Relaxed point defects in Sr5Nb2O10 (Pc)

Each is one defect in a periodic cell, named by the atoms that it adds and removes. Nearby atoms may have rearranged, and its site needn't be the most stable one. Unless it was free, the lattice is the bulk crystal's, which may come from another functional.

One interstitial O atom (Nb8O41Sr20), relaxed in r2SCAN+rVV10 with the lattice free:
69
Lattice="5.643 -0.0275 9.216 9.2426 5.7541 -0.1168 -24.1615 0.0778 -8.9982" pbc="T T T"
O -15.74 3.086 -7.055
O -22.358 0.102 -7.05
O -9.338 5.526 -5.968
Sr -14.157 4.399 -5.41
O -14.4 1.475 -5.222
Sr -16.791 1.406 -4.531
O -7.197 4.396 -4.547
O -12.231 3.628 -4.13
O -12.177 5.121 -4.101
Sr -9.877 4.223 -3.899
O -10.44 1.374 -3.735
Sr -12.982 1.351 -3.331
Nb -6.833 4.344 -2.56
O -5.608 5.784 -2.602
O -8.295 2.791 -2.488
O -14.744 3.001 -2.53
O -5.487 3.007 -2.502
O 0.836 5.745 -2.476
O -17.736 0.06 -2.326
Nb -9.8 1.468 -1.976
Sr -3.598 4.439 -1.587
O -1.66 2.947 -1.455
O -10.874 2.964 -1.426
O -11.058 0.23 -1.244
Sr -6.637 1.433 -0.833
O 2.433 4.34 -0.778
Sr -15.902 1.506 -0.699
O -6.987 4.392 -0.642
Sr -0.015 4.422 -0.102
O 0.234 1.423 -0.018
Sr -9.367 4.48 0.013
O -9.001 1.46 0.088
O 6.221 4.216 0.636
O -14.095 1.028 0.721
O -4.863 1.15 0.663
Sr -2.537 1.524 0.661
Sr -11.8 1.581 0.785
O -3.131 4.13 0.833
Sr -5.581 4.483 1.246
Sr 3.76 4.521 1.169
O 2.017 2.797 1.858
O -7.429 0.055 2.023
Nb 0.627 1.516 1.959
O -7.292 2.835 2.039
O -0.834 3.034 2.025
Nb -8.64 1.521 2.07
O -10.325 0.048 2.225
O -1.051 0.055 2.2
Nb 6.853 4.289 2.425
Nb -2.385 4.301 2.537
Sr 3.873 1.372 2.895
Sr -5.375 1.507 3.026
O 5.858 2.745 2.981
O 5.49 5.453 3.071
O -3.349 2.782 3.251
Sr 0.781 4.358 3.69
O 0.562 1.605 3.895
O 7.643 4.313 4.517
Sr -1.83 1.324 4.598
Sr 4.885 4.288 5.248
O 2.535 4.5 5.237
O 4.407 1.636 5.346
Sr 1.912 1.559 5.831
O 9.338 5.711 6.368
Nb 8.082 4.27 6.511
O 6.59 2.793 6.672
Nb 5.069 1.472 7.098
Sr 11.36 4.324 7.326
O 3.796 0.212 7.765
